Relaxed surfaces of HgCd2S3 (Cc)

Miller indices refer to the conventional cell with roughly a = 7.3 Å, b = 12.6 Å, c = 7.3 Å, beta = 109.5°. A slab's termination, or an adsorbate's site, needn't be the most stable one. Unless it was free, the lattice is the bulk crystal's, which may come from another functional.

A (13-3) slab (20 Cd, 10 Hg and 30 S atoms), relaxed in r2SCAN+rVV10 with the first 12 atoms held:
60
Lattice="12.4354 0 0 4.1427 11.729 0 0 0 22.7137" pbc="T T F"
S 14.322 7.585 11.339
Cd 3.974 0.249 11.361
S 6.054 1.691 11.36
Hg 10.876 2.211 11.357
S 12.966 3.68 11.354
Hg 5.358 4.152 11.366
S 7.443 5.629 11.358
Cd 12.263 6.114 11.361
Cd 6.731 8.057 11.36
S 8.788 9.537 11.365
Cd 13.633 10.019 11.355
S 15.706 11.478 11.375
S 8.842 9.521 6.997
S 15.738 11.472 7.003
S 6.118 1.649 7.065
S 13.038 3.596 7.071
S 7.533 5.617 7.064
S 14.451 7.565 7.067
Cd 4.285 0.126 7.677
Cd 11.203 2.083 7.684
Hg 5.783 4.007 7.68
Hg 12.698 5.954 7.684
Cd 7.058 7.954 7.666
Cd 13.959 9.893 7.675
Hg 10.072 9.051 9.14
Hg 4.532 11.033 9.144
Cd 7.374 1.221 9.211
Cd 1.872 3.182 9.215
Cd 8.784 5.17 9.211
Cd 3.26 7.093 9.219
S 2.54 0.735 9.323
S 9.43 2.711 9.295
S 3.939 4.651 9.289
S 10.867 6.612 9.302
S 5.319 8.574 9.315
S 12.21 10.512 9.313
S 2.558 0.749 13.408
S 9.466 2.709 13.434
S 3.916 4.68 13.418
S 10.849 6.614 13.407
S 5.304 8.56 13.399
S 12.211 10.515 13.403
Cd 7.403 1.235 13.505
Cd 1.862 3.189 13.5
Cd 8.775 5.149 13.514
Cd 4.638 11.006 13.505
Hg 3.144 7.144 13.57
Hg 10.07 9.071 13.57
Hg 4.375 0.141 15.048
Hg 11.31 2.048 15.038
Cd 5.702 4.058 15.021
Cd 7.049 7.94 15.045
Cd 13.961 9.908 15.043
Cd 12.591 5.994 15.054
S 6.154 1.718 15.647
S 7.508 5.605 15.643
S 15.802 11.422 15.648
S 13.063 3.658 15.653
S 14.367 7.571 15.728
S 8.837 9.509 15.72

A (33-1) slab (20 Cd, 10 Hg and 30 S atoms), relaxed in r2SCAN+rVV10 with the first 12 atoms held:
60
Lattice="7.1807 0 0 0.0127 20.3254 0 0 0 22.7067" pbc="T T F"
Cd 2.106 6.768 11.35
Cd 4.492 10.155 11.344
S 6.873 11.012 11.336
S 2.097 14.375 11.343
S 6.903 0.849 11.357
Cd 6.88 3.38 11.357
S 2.084 4.237 11.366
S 4.487 7.624 11.37
Cd 6.887 13.543 11.357
Hg 2.094 16.929 11.352
S 4.51 17.763 11.353
Hg 4.506 20.317 11.361
S 2.137 4.207 6.991
S 4.543 7.568 7.005
S 6.951 0.801 7.068
S 6.976 10.937 7.055
S 2.202 14.374 7.068
S 4.55 17.752 7.073
Cd 7.175 3.174 7.657
Cd 2.381 6.569 7.651
Hg 4.821 9.934 7.687
Hg 0.081 13.3 7.691
Cd 2.396 16.746 7.691
Cd 4.808 20.119 7.685
Hg 3.202 3.461 9.143
Cd 0.866 0.038 9.202
Hg 5.597 6.813 9.168
Cd 0.868 10.167 9.219
Cd 3.287 13.568 9.2
Cd 5.648 16.946 9.185
S 3.254 0.885 9.303
S 5.658 4.243 9.306
S 0.873 7.63 9.302
S 3.255 11.029 9.306
S 5.673 14.413 9.307
S 0.847 17.826 9.299
S 3.242 0.874 13.422
S 5.655 4.255 13.399
S 0.878 7.647 13.388
S 3.252 11.024 13.387
S 5.662 14.401 13.406
S 0.859 17.799 13.424
Cd 0.856 0.012 13.5
Cd 3.266 3.415 13.491
Cd 5.676 6.792 13.507
Cd 5.649 16.936 13.504
Hg 0.803 10.212 13.57
Hg 3.206 13.592 13.567
Hg 0.041 3.122 15.013
Hg 2.457 6.542 15.005
Cd 4.769 9.96 15.03
Cd 2.403 16.717 15.039
Cd 4.787 20.089 15.025
Cd 7.176 13.34 15.06
S 6.937 0.76 15.645
S 2.174 4.177 15.645
S 4.591 7.586 15.644
S 4.562 17.72 15.635
S 6.914 10.98 15.71
S 2.144 14.359 15.712

A (010) slab (8 Cd, 4 Hg and 12 S atoms), relaxed in r2SCAN+rVV10:
24
Lattice="7.1823 0 0 2.4025 6.7751 0 0 0 24.7548" pbc="T T F"
S 7.16 2.577 7.043
S 4.816 5.894 7.02
Hg 0.321 0.227 7.686
Cd 5.002 3.545 7.744
Cd 8.312 3.363 9.135
Cd 5.949 6.722 9.106
S 8.326 5.887 9.326
S 3.489 2.464 9.366
S 4.712 5.874 11.218
S 7.143 2.5 11.273
Cd 9.506 6.74 11.421
Hg 4.738 3.323 11.519
Hg 5.939 6.711 13.236
Cd 8.305 3.352 13.334
S 3.511 2.487 13.537
S 8.344 5.888 13.482
S 7.125 2.5 15.429
S 4.69 5.851 15.389
Cd 4.748 3.334 15.649
Cd 9.513 6.75 15.619
Cd 3.801 0.157 17.01
Hg 1.522 3.615 17.069
S 3.615 2.506 17.735
S 8.361 5.965 17.712

A (101) slab (20 Cd, 10 Hg and 30 S atoms), relaxed in r2SCAN+rVV10 with the first 12 atoms held:
60
Lattice="11.7376 0 0 0 12.4365 0 0 0 22.7051" pbc="T T F"
S 1.473 1.046 11.336
S 7.342 5.172 11.336
Cd 0.015 7.249 11.347
Cd 5.884 11.406 11.347
S 7.337 1.041 11.369
Cd 0.005 3.109 11.354
Cd 5.874 3.11 11.354
S 1.468 5.178 11.369
Hg 5.874 7.264 11.353
S 1.488 9.307 11.355
S 7.357 9.348 11.355
Hg 0.005 11.391 11.353
S 7.393 1.049 6.997
S 1.525 5.169 6.997
S 1.555 1.04 7.074
S 7.424 5.178 7.074
S 7.438 9.277 7.067
S 1.569 9.378 7.067
Cd 0.357 3.097 7.669
Cd 6.226 3.121 7.669
Cd 6.223 7.229 7.701
Hg 0.434 7.288 7.666
Cd 0.354 11.426 7.701
Hg 6.302 11.367 7.666
Cd 2.91 1.029 9.197
Hg 8.687 1.061 9.156
Hg 2.819 5.157 9.156
Cd 8.778 5.19 9.197
Cd 2.906 9.346 9.209
Cd 8.775 9.308 9.209
S 4.371 3.101 9.31
S 10.24 3.117 9.31
S 4.332 7.248 9.3
S 10.255 7.25 9.304
S 4.386 11.405 9.304
S 10.201 11.406 9.3
S 4.367 3.098 13.394
S 10.236 3.121 13.394
S 10.253 7.242 13.395
S 4.347 7.257 13.415
S 4.384 11.412 13.395
S 10.215 11.397 13.415
Cd 8.776 1.052 13.492
Cd 2.907 5.166 13.492
Cd 8.779 9.3 13.498
Cd 2.91 9.355 13.498
Hg 2.827 1.018 13.571
Hg 8.696 5.2 13.571
Cd 0.353 3.12 15.033
Cd 6.222 3.098 15.033
Hg 0.452 7.257 15.007
Cd 6.224 7.251 15.03
Cd 0.355 11.403 15.03
Hg 6.321 11.397 15.007
S 7.449 1.057 15.642
S 1.581 5.161 15.642
S 7.442 9.298 15.638
S 1.573 9.357 15.638
S 1.505 1.043 15.704
S 7.374 5.176 15.704

A (110) slab (8 Cd, 4 Hg and 12 S atoms), relaxed in r2SCAN+rVV10 with the first 8 atoms held:
24
Lattice="7.1807 0 0 1.2015 7.0874 0 0 0 25.5158" pbc="T T F"
Cd 2.097 5.717 11.15
S 4.487 6.517 11.38
Hg 3.283 1.87 12.136
S 5.699 2.666 12.38
Hg 5.695 5.106 13.136
S 8.104 5.928 13.383
Cd 6.88 1.261 14.123
S 2.084 2.077 14.382
S 3.407 0.596 7.207
S 5.931 3.858 8.145
Hg 1.315 0.323 8.171
Cd 3.809 2.727 8.484
Cd 5.54 6.116 9.101
S 6.66 0.143 9.586
Cd 6.858 2.728 10.195
S 2.153 3.329 10.237
Cd 2.098 4.469 15.215
S 4.437 5.485 15.316
Cd 3.344 0.844 16.35
S 5.755 1.479 16.328
Cd 5.94 3.923 16.543
S 0.957 4.544 17.448
Hg 1.785 6.727 17.835
S 2.08 1.306 18.378

A (22-1) slab (16 Cd, 8 Hg and 24 S atoms), relaxed in r2SCAN+rVV10 with the first 18 atoms held:
48
Lattice="7.1807 0 0 -1.1888 13.7057 0 0 0 26.3002" pbc="T T F"
Cd 5.686 8.021 10.907
S 5.672 5.516 11.269
Cd 3.291 4.67 11.407
S 3.285 2.173 11.815
Cd 0.905 1.323 11.925
S -0.306 12.529 12.324
Cd 4.49 11.681 12.444
S 4.513 9.179 12.827
Hg 2.103 8.332 12.961
S 2.107 5.806 13.339
Hg -0.309 4.982 13.464
S 6.875 2.455 13.841
Cd 4.484 1.635 13.982
S 3.281 12.836 14.344
Cd 0.9 11.99 14.481
S 0.895 9.492 14.89
Cd 5.695 8.643 14.999
S 5.673 6.143 15.398
S 5.57 5.305 7.172
Hg 4.204 3.468 7.412
S 3.381 1.236 7.52
S -0.321 11.975 8.067
Cd 1.134 0.706 8.413
S 4.662 8.572 8.662
Cd 4.75 10.995 8.901
Cd -0.289 4.672 9.128
S 2.169 5.098 9.203
Cd 2.564 7.503 9.288
Hg 4.511 1.081 9.783
S 6.86 2.077 9.834
Hg 0.817 11.314 10.178
S 3.213 12.269 10.373
S 0.934 8.835 10.76
Cd 3.244 5.375 15.559
S 3.291 2.813 15.902
Hg 0.816 2.04 16.086
S -0.24 13.135 16.459
Hg 4.399 12.618 16.556
S 4.267 9.884 16.757
Cd 0.028 5.273 17.147
Cd 1.951 8.726 17.103
S 2.189 6.34 17.635
Cd 4.807 2.054 17.687
S -0.182 3.048 18.187
Hg 6.116 9.929 18.167
Cd 1.386 12.415 18.189
S 3.507 13.492 18.736
S 1.031 10.108 19.146

A (22-1) slab (16 Cd, 8 Hg and 24 S atoms), relaxed in r2SCAN+rVV10 with the first 18 atoms held:
48
Lattice="7.1807 0 0 -1.1888 13.7057 0 0 0 26.301" pbc="T T F"
Cd 3.291 4.67 10.905
S 3.285 2.173 11.313
Cd 0.905 1.323 11.422
S -0.306 12.529 11.821
Cd 4.49 11.681 11.942
S 4.513 9.179 12.325
Hg 2.103 8.332 12.459
S 2.107 5.806 12.837
Hg -0.309 4.982 12.962
S 6.875 2.455 13.339
Cd 4.484 1.635 13.479
S 3.281 12.836 13.842
Cd 0.9 11.99 13.979
S 0.895 9.492 14.387
Cd 5.695 8.643 14.497
S 5.673 6.143 14.896
Cd 3.288 5.295 15.016
S 3.311 2.793 15.399
S 3.169 1.747 6.904
S -0.331 11.841 7.557
Cd 1.243 0.574 7.707
S 4.534 8.571 8.142
Cd 4.701 11.012 8.437
S 2.265 5.207 8.658
Cd 2.402 7.642 8.932
Hg 4.307 1.422 8.953
S 6.834 1.857 9.288
Cd 0.127 4.285 9.33
Hg 0.953 11.549 9.657
S 3.286 12.443 9.863
Cd 5.693 8.064 10.295
S 0.866 8.991 10.345
S 5.69 5.556 10.789
Hg 0.792 2.122 15.595
S -0.272 13.186 15.915
Hg 4.438 12.468 16.071
S 4.482 9.819 16.41
Cd 2.048 9.103 16.565
S 1.898 6.51 16.813
Cd 6.702 5.436 17.137
Cd 4.826 1.944 17.181
S -0.204 3.047 17.708
Cd 1.26 12.409 17.672
Hg 6.179 9.236 18.081
Hg 3.753 6.589 18.229
S 3.44 13.418 18.203
S 1.152 10.13 18.701
S 5.854 6.851 19.153
